Relaxed surfaces of Sc3As2 (Pnma)

Miller indices refer to the conventional cell with roughly a = 7.2 Å, b = 3.9 Å, c = 14.7 Å. A slab's termination, or an adsorbate's site, needn't be the most stable one. Unless it was free, the lattice is the bulk crystal's, which may come from another functional.

A (001) slab (8 As and 12 Sc atoms), relaxed in r2SCAN with the first 7 atoms held:
20
Lattice="3.8784 0 0 0 7.1401 0 0 0 28.166" pbc="T T F"
As 0.97 0.876 12.029
Sc 2.909 5.977 12.301
Sc 2.909 2.407 13.057
As 0.97 4.446 13.33
Sc 0.97 0.026 14.836
Sc 2.909 4.555 15.353
As 2.909 1.756 15.728
Sc 2.909 3.454 7.7
Sc 0.97 6.134 7.88
As 0.97 1.713 8.308
As 2.909 5.372 9.604
Sc 2.909 0.948 10
Sc 0.97 3.595 10.493
As 0.97 5.347 17.035
Sc 0.97 2.576 17.421
Sc 2.909 7.109 17.883
As 2.909 2.652 19.444
Sc 0.97 4.739 19.72
Sc 0.97 0.974 20.364
As 2.909 6.303 20.614

A (101) slab (16 As and 24 Sc atoms), relaxed in r2SCAN:
40
Lattice="3.8784 0 0 0 16.4077 0 0 0 28.8281" pbc="T T F"
As 0.97 8.007 7.671
Sc 2.909 6.344 8.45
Sc 2.909 9.595 8.485
Sc 2.909 12.958 9.291
As 0.97 14.743 9.359
As 0.97 11.017 9.92
As 0.97 5.241 9.957
Sc 0.97 2.639 10.48
Sc 2.909 16.19 10.515
Sc 0.97 7.988 10.6
Sc 2.909 10.701 11.827
Sc 2.909 5.246 11.874
Sc 0.97 13.496 11.869
As 2.909 2.374 12.283
As 2.909 7.986 12.543
Sc 0.97 0.495 13.082
As 2.909 15.047 13.077
As 0.97 11.339 13.782
Sc 0.97 3.494 14.038
Sc 0.97 6.831 14.025
Sc 2.909 9.577 14.803
Sc 2.909 12.914 14.79
As 2.909 5.069 15.046
Sc 2.909 15.912 15.746
As 0.97 1.36 15.751
As 0.97 8.422 16.285
As 0.97 14.033 16.545
Sc 2.909 2.911 16.96
Sc 0.97 5.707 17.001
Sc 0.97 11.162 16.954
Sc 2.909 8.42 18.228
Sc 0.97 0.218 18.313
Sc 2.909 13.769 18.348
As 2.909 5.391 18.908
As 2.909 11.167 18.872
As 2.909 1.664 19.469
Sc 0.97 3.45 19.538
Sc 0.97 6.812 20.343
Sc 0.97 10.064 20.378
As 2.909 8.4 21.157

A (210) slab (32 As and 48 Sc atoms), relaxed in r2SCAN:
80
Lattice="10.5427 0 0 0 14.7726 0 0 0 25.3822" pbc="T T F"
As 7.953 10.647 7.465
As 2.682 11.512 7.465
Sc 0.138 10.423 7.787
Sc 5.409 11.736 7.787
As 0.91 7.873 8.078
As 6.181 14.286 8.078
Sc 3.293 9.023 8.367
Sc 8.565 13.136 8.367
Sc 6.654 8.599 8.658
Sc 1.383 13.56 8.658
Sc 4.158 1.024 8.856
Sc 9.429 6.363 8.856
As 10.007 0.601 9.231
As 4.735 6.785 9.231
Sc 7.351 1.42 9.568
Sc 2.08 5.966 9.568
As 2.645 3.152 9.778
Sc 10.432 3.297 9.837
Sc 5.161 4.089 9.837
As 7.916 4.234 9.778
As 5.313 10.48 10.144
As 0.042 11.679 10.144
Sc 8.092 10.735 10.363
Sc 2.82 11.424 10.363
As 8.584 8.06 10.688
As 3.313 14.099 10.688
Sc 0.684 8.901 10.774
Sc 5.955 13.258 10.774
Sc 1.372 1.05 11.323
Sc 6.643 6.336 11.323
Sc 3.844 8.426 11.342
Sc 9.116 13.733 11.342
Sc 4.576 1.485 12.029
Sc 9.847 5.901 12.029
As 7.167 0.651 12.125
As 1.896 6.735 12.125
Sc 7.68 3.349 12.4
Sc 2.408 4.038 12.4
As 10.443 3.067 12.55
As 5.172 4.319 12.55
As 2.517 10.454 12.832
As 7.788 11.705 12.832
Sc 5.281 10.735 12.982
Sc 0.01 11.424 12.982
As 5.793 8.038 13.257
As 0.522 14.121 13.257
Sc 8.385 8.871 13.353
Sc 3.113 13.288 13.353
Sc 9.116 1.04 14.04
Sc 3.845 6.347 14.04
Sc 1.046 8.436 14.059
Sc 6.318 13.723 14.059
Sc 1.734 1.515 14.608
Sc 7.005 5.871 14.608
As 4.376 0.674 14.695
As 9.648 6.712 14.695
Sc 4.869 3.349 15.019
Sc 10.14 4.037 15.019
As 7.647 3.094 15.238
As 2.376 4.293 15.238
Sc 2.529 10.684 15.545
Sc 7.8 11.475 15.545
As 10.316 10.538 15.604
As 5.044 11.621 15.604
Sc 5.61 8.807 15.814
Sc 0.338 13.352 15.814
As 2.954 7.988 16.151
As 8.225 14.171 16.151
Sc 8.802 8.41 16.526
Sc 3.531 13.749 16.526
Sc 6.307 1.213 16.724
Sc 1.035 6.173 16.724
Sc 9.667 1.637 17.015
Sc 4.396 5.75 17.015
As 1.508 0.487 17.304
As 6.78 6.899 17.304
Sc 2.28 3.037 17.595
Sc 7.551 4.349 17.595
As 5.007 3.261 17.917
As 10.279 4.125 17.917

A (213) slab (40 As and 60 Sc atoms), relaxed in r2SCAN:
100
Lattice="10.5427 0 0 -1.9822 16.7429 0 0 0 26.036" pbc="T T F"
As 0.761 7.039 7.387
Sc 8.583 7.478 7.643
Sc -0.473 4.561 7.822
Sc 3.192 8.083 7.945
Sc 7.532 10.602 8.039
As -0.938 12.25 8.006
As 5.06 4.007 8.135
As 6.062 8.308 8.057
Sc 0.131 9.799 8.43
Sc 1.014 1.509 8.491
As 9.09 2.237 8.584
As 2.794 10.663 8.551
Sc 2.53 4.683 8.7
As 6.191 14.837 8.685
Sc 4.737 12.535 8.783
Sc 1.451 13.123 8.774
Sc -1.653 14.696 8.919
As 0.893 15.949 8.959
Sc 4.201 1.693 9.069
Sc 3.728 15.491 9.412
As 8.437 5.766 9.717
Sc 5.674 6.128 9.659
Sc 7.047 3.324 9.872
Sc 0.364 6.772 10.109
Sc 4.703 9.355 10.251
Sc 8.798 0.238 10.401
As 3.199 6.928 10.383
As 6.662 11.177 10.466
As 2.338 2.731 10.571
Sc 7.872 8.608 10.578
Sc -0.279 3.522 10.843
Sc -1.224 11.89 10.815
As 6.164 0.967 10.921
As -0.076 9.335 11.037
As 3.391 13.512 11.062
Sc 1.907 11.143 11.157
Sc 1.447 0.303 11.308
Sc 6.195 13.725 11.297
As 8.696 14.621 11.561
Sc 0.921 14.325 11.683
As 5.594 4.535 12.074
Sc 2.794 4.892 12.136
Sc 8.044 5.54 12.381
Sc 4.238 2.089 12.457
Sc 1.828 8.048 12.562
As 10.029 1.504 12.699
As 0.288 5.708 12.686
As 3.815 9.864 12.755
Sc 5.017 7.309 12.86
Sc 3.972 15.721 12.919
Sc 7.442 2.259 13.117
Sc 6.397 10.67 13.176
As 7.599 8.115 13.281
As 1.385 16.475 13.337
As 0.584 12.271 13.35
Sc -0.957 9.931 13.474
Sc 7.176 15.89 13.579
Sc 3.37 12.439 13.654
Sc 8.62 13.087 13.9
As 5.82 13.444 13.962
Sc -0.049 3.654 14.353
As 2.719 3.358 14.475
Sc 1.406 0.933 14.728
Sc 5.219 4.254 14.739
Sc 9.507 6.836 14.879
As 8.023 4.467 14.974
As 0.947 8.644 14.999
As 7.232 0.269 15.115
Sc 2.095 6.089 15.221
Sc 1.15 14.457 15.193
Sc 3.542 9.371 15.458
As -1.467 15.248 15.465
Sc 4.598 0.998 15.635
As 4.752 6.802 15.57
As 8.215 11.051 15.653
Sc 6.711 8.624 15.785
Sc 0.508 11.207 15.927
Sc 4.367 14.655 16.164
As 2.977 12.213 16.319
Sc 5.74 11.851 16.377
Sc 7.686 2.488 16.624
Sc 7.213 16.286 16.967
As -0.022 2.03 17.077
Sc 2.524 3.283 17.117
Sc 9.963 4.856 17.262
Sc 6.677 5.444 17.253
Sc 8.884 13.296 17.336
As 5.224 3.142 17.351
As 8.621 7.316 17.485
As 2.324 15.742 17.452
Sc -0.143 16.47 17.545
Sc 0.74 8.18 17.606
As 6.355 13.972 17.901
As 1.809 5.729 18.03
Sc 3.882 7.377 17.997
As 5.352 9.671 17.978
Sc 8.222 9.896 18.091
Sc 1.344 13.418 18.214
Sc 2.831 10.501 18.393
As 0.111 10.94 18.649

A (111) slab (32 As and 48 Sc atoms), relaxed in r2SCAN:
80
Lattice="8.1255 0 0 1.8512 15.1607 0 0 0 29.2906" pbc="T T F"
As 6.342 11.599 7.542
Sc 2.315 14.865 8.456
Sc 5.526 9.325 8.559
Sc 7.135 13.932 8.718
Sc 4.243 12.359 8.889
As 9.63 12.443 9.242
Sc 4.314 4.723 9.419
As 3.842 7.348 9.363
As 4.774 14.971 9.431
Sc 2.24 9.65 9.48
As 6.794 1.094 9.627
As 7.931 8.523 9.649
As 2.028 3.577 9.842
Sc 7.374 11.214 10.151
Sc 1.36 6.344 10.286
Sc 7.523 3.603 10.6
Sc 6.291 6.669 10.741
Sc 4.432 1.616 10.909
As 4.678 10.751 10.865
Sc 1.26 1.125 11.16
Sc 8.657 14.097 11.407
Sc 5.473 13.486 11.783
As 5.255 4.293 11.859
Sc 3.652 8.448 11.972
Sc 2.403 11.62 11.994
Sc 8.606 8.898 12.423
Sc 2.567 3.881 12.491
As 7.838 11.72 12.743
As 2.981 14.157 12.832
As 1.996 6.557 12.887
As 5.164 0.239 13.131
As 6.133 7.821 13.143
As 8.376 2.707 13.188
Sc 7.682 5.515 13.463
Sc 5.586 10.475 13.501
Sc 5.694 2.775 14.014
Sc 4.47 5.885 14.018
Sc 2.698 0.908 14.137
As 2.867 10.058 14.123
Sc 7.615 0.318 14.483
Sc 6.785 13.31 14.808
As 3.407 3.57 15.168
Sc 3.576 12.72 15.154
Sc 1.805 7.743 15.273
Sc 8.705 10.853 15.276
Sc 0.689 3.154 15.789
Sc 6.718 8.113 15.827
As 8.267 5.808 16.148
As 6.024 10.921 16.103
As 9.236 13.39 16.159
As 4.278 7.072 16.403
As 6.562 1.908 16.547
As 5.145 14.632 16.458
Sc 3.707 9.748 16.8
Sc 5.794 4.73 16.868
Sc 3.872 2.009 17.296
Sc 2.622 5.181 17.319
As 9.145 9.335 17.432
Sc 0.801 0.142 17.508
Sc 7.594 14.692 17.884
Sc 5.014 12.503 18.131
As 1.596 2.878 18.425
Sc 1.842 12.013 18.382
Sc 8.109 6.96 18.55
Sc 6.877 10.026 18.69
Sc 4.914 7.285 19.004
Sc 7.026 2.415 19.139
As 4.246 10.051 19.449
As 6.469 5.105 19.641
As 7.605 12.534 19.664
Sc 4.034 3.979 19.811
As 2.432 6.28 19.927
Sc 1.96 8.906 19.872
As 3.351 13.818 19.86
As 4.77 1.186 20.049
Sc 2.031 1.269 20.402
Sc 9.116 14.857 20.573
Sc 0.749 4.303 20.732
Sc 5.81 13.924 20.834
As 8.058 2.03 21.748

A (112) slab (32 As and 48 Sc atoms), relaxed in r2SCAN:
80
Lattice="8.1255 0 0 3.7024 16.2693 0 0 0 27.0352" pbc="T T F"
As 8.178 13.612 7.543
As 8.742 2.841 7.687
Sc 6.229 6.464 7.983
Sc 7.385 11.163 8.048
As 4.001 5.129 8.148
As 5.713 9.039 8.436
Sc 0.375 0.474 8.832
Sc 3.074 2.603 8.857
Sc 6.367 3.166 8.907
Sc 1.304 5.118 8.916
As 9.793 10.137 8.957
Sc 4.099 11.283 9.012
Sc 6.047 14.046 8.971
Sc 3.235 7.861 9.132
Sc 8.974 15.765 9.111
As 3.349 14.069 9.36
Sc 8.171 8.096 9.663
Sc 9.23 12.702 9.955
As 2.84 0.175 10.056
As 7.155 5.539 10.315
As 6.525 12.075 10.591
As 6.964 1.297 10.752
Sc 4.431 4.989 10.84
Sc 5.51 9.576 11.205
As 2.129 3.661 11.262
As 3.856 7.535 11.725
Sc 2.333 9.915 11.741
Sc 4.482 1.743 11.803
Sc 4.249 12.661 11.889
Sc 10.476 15.157 11.882
Sc 1.305 1.084 12.086
Sc 7.544 3.593 12.135
Sc 9.54 6.383 12.089
Sc 7.289 14.558 12.098
As 7.99 8.719 12.252
As 9.673 12.592 12.607
Sc 6.324 6.653 12.73
Sc 7.424 11.239 13.124
As 4.827 14.947 13.259
As 5.252 4.139 13.384
As 4.725 10.702 13.651
As 8.853 16.164 13.776
Sc 2.553 3.602 13.912
Sc 3.653 8.189 14.305
As 8.429 2.249 14.428
As 1.987 6.123 14.784
Sc 2.688 0.283 14.938
Sc 8.563 8.458 14.947
Sc 10.558 11.248 14.9
Sc 8.672 13.757 14.949
Sc 5.727 2.181 15.147
Sc 5.495 13.099 15.232
Sc 11.328 15.954 15.153
Sc 7.644 4.927 15.294
As 6.121 7.307 15.311
Sc 4.467 5.265 15.83
As 7.848 11.18 15.774
Sc 5.546 9.853 16.195
As 11.138 13.545 16.283
As 3.451 2.766 16.444
As 2.822 9.303 16.72
As 7.137 14.667 16.979
Sc 0.747 2.139 17.08
Sc 1.806 6.746 17.372
As 6.628 0.773 17.675
Sc 6.742 6.98 17.903
Sc 4.705 15.346 17.924
Sc 5.878 3.559 18.024
Sc 3.929 0.795 18.064
As 8.309 4.705 18.078
Sc 8.673 9.723 18.119
Sc 3.609 11.675 18.128
Sc 6.902 12.238 18.179
Sc 9.601 14.368 18.204
As 4.264 5.802 18.599
As 5.976 9.712 18.887
Sc 2.591 3.679 18.988
Sc 3.748 8.378 19.052
As 9.36 12 19.348
As 1.799 1.23 19.492

A (113) slab (32 As and 48 Sc atoms), relaxed in r2SCAN with the first 32 atoms held:
80
Lattice="8.1255 0 0 -2.5718 17.9657 0 0 0 26.4681" pbc="T T F"
Sc 4.142 11.708 11.13
As 6.995 1.507 11.322
As 1.696 10.474 11.344
Sc 0.043 8.362 11.473
Sc -2.013 14.439 11.638
As 7.146 5.758 11.68
Sc 4.429 5.118 12.126
Sc 4.225 16.91 12.101
Sc 1.005 16.225 12.184
As 2.158 3.719 12.341
As 3.396 14.247 12.394
Sc 1.328 1.056 12.634
Sc 4.549 1.741 12.551
Sc 1.124 12.847 12.609
Sc 7.566 3.527 13.097
As -1.593 12.208 13.055
Sc 5.511 9.604 13.262
As 3.857 7.491 13.391
As -1.441 16.459 13.413
Sc 1.412 6.258 13.605
Sc 2.291 9.768 13.932
As -0.155 8.535 14.146
As 2.572 17.533 14.124
Sc 6.317 6.422 14.276
Sc 4.261 12.5 14.44
As 5.295 3.819 14.483
Sc 2.578 3.179 14.929
Sc 2.374 14.97 14.904
Sc -0.846 14.285 14.986
As 0.307 1.779 15.143
As 1.544 12.308 15.196
Sc 0.126 17.767 15.354
Sc 1.097 13.635 7.637
As 1.893 16.126 7.551
As -0.613 11.602 7.687
Sc 5.187 10.449 8.257
As 3.398 12.401 8.361
As 0.672 3.481 8.626
Sc 5.851 13.582 8.626
Sc 1.589 10.285 8.682
As 0.955 7.751 8.942
Sc -0.215 16.327 9.053
Sc 0.429 0.982 9.34
As 4.187 5.555 9.442
Sc 6.414 7.036 9.375
As 5.199 16.248 9.413
Sc 2.726 17.955 9.454
Sc 3.134 3.063 9.746
Sc 2.941 14.801 9.804
Sc 6.389 3.655 9.864
Sc 1.35 5.488 10.236
As 0.243 14.101 10.287
As 2.893 0.496 10.542
Sc -0.821 11.541 10.498
As 5.711 9.354 10.592
Sc 3.243 8.162 10.731
Sc -0.74 10.915 15.411
Sc 5.028 17.106 15.429
As 4.677 10.279 15.849
Sc 5.76 1.605 16.005
Sc 3.654 7.67 16.041
As 4.83 14.516 16.115
Sc -0.427 4.392 16.177
As 2.018 5.534 16.344
Sc 0.472 7.806 16.629
Sc 4.48 4.457 17.047
As 6.126 6.559 17.094
As 0.879 15.532 17.053
As 3.386 1.944 17.275
Sc 2.39 10.467 17.273
Sc 0.793 1.197 17.674
Sc 5.463 12.384 17.65
Sc 0.617 12.927 17.768
Sc -1.607 15.929 17.896
Sc 5.58 9.002 18.003
As -0.307 10.328 18.045
Sc 3.338 14.991 18.187
As 4.214 17.604 18.157
Sc 1.484 17.725 18.408
As 3.075 12.46 18.905

A (013) slab (32 As and 48 Sc atoms), relaxed in r2SCAN:
80
Lattice="7.1401 0 0 0 18.8045 0 0 0 26.7099" pbc="T T F"
Sc 3.617 5.398 7.914
Sc 2.392 8.484 7.908
Sc 7.093 14.8 7.914
Sc 1.178 17.886 7.908
As 5.398 3.506 8.294
As 1.015 6.397 8.278
As 5.312 12.908 8.294
As 2.555 15.799 8.278
Sc 0.906 3.738 8.738
Sc 2.665 13.141 8.738
As 1.922 1.3 9.048
As 4.649 7.701 9.009
As 1.648 10.702 9.048
As 6.061 17.103 9.009
Sc 6.165 1.081 9.065
Sc 4.545 10.483 9.065
Sc 6.003 5.602 10.077
Sc 4.707 15.004 10.077
Sc 0.061 8.697 10.237
Sc 3.509 18.099 10.237
Sc 3.627 3.075 10.439
Sc 7.083 12.477 10.439
Sc 2.428 6.178 10.612
Sc 1.142 15.58 10.612
As 0.868 4.164 11.431
As 2.702 13.567 11.431
As 5.281 1.137 11.504
As 5.429 10.539 11.504
Sc 0.998 1.395 11.667
Sc 2.572 10.797 11.667
Sc 4.586 8.027 11.911
Sc 6.124 17.429 11.911
As 1.802 8.285 12.232
As 1.768 17.687 12.232
As 4.474 5.233 12.255
As 6.236 14.636 12.255
Sc 5.991 3.196 13.139
Sc 7.133 6.431 13.131
Sc 4.719 12.599 13.139
Sc 3.578 15.833 13.131
Sc 3.563 0.572 13.579
Sc 2.421 3.806 13.571
Sc 0.008 9.974 13.579
Sc 1.149 13.208 13.571
As 0.904 1.769 14.455
As 5.338 8.12 14.478
As 2.666 11.171 14.455
As 5.372 17.522 14.478
Sc 2.554 8.378 14.799
Sc 1.016 17.78 14.799
Sc 4.568 5.608 15.043
Sc 6.142 15.01 15.043
As 1.711 5.866 15.206
As 1.859 15.268 15.206
As 4.438 2.838 15.279
As 6.272 12.24 15.279
Sc 5.998 0.825 16.098
Sc 4.712 10.227 16.098
Sc 0.057 3.928 16.271
Sc 3.513 13.33 16.271
Sc 7.079 7.708 16.473
Sc 3.631 17.11 16.473
Sc 2.433 1.401 16.633
Sc 1.137 10.803 16.633
Sc 2.595 5.921 17.645
Sc 0.975 15.324 17.645
As 5.492 5.703 17.662
As 2.491 8.704 17.701
As 5.218 15.105 17.662
As 1.079 18.106 17.701
Sc 4.476 3.264 17.972
Sc 6.235 12.666 17.972
As 4.585 0.605 18.432
As 1.828 3.497 18.416
As 6.125 10.008 18.432
As 1.742 12.899 18.416
Sc 0.047 1.604 18.796
Sc 4.748 7.921 18.802
Sc 3.523 11.007 18.796
Sc 5.962 17.323 18.802
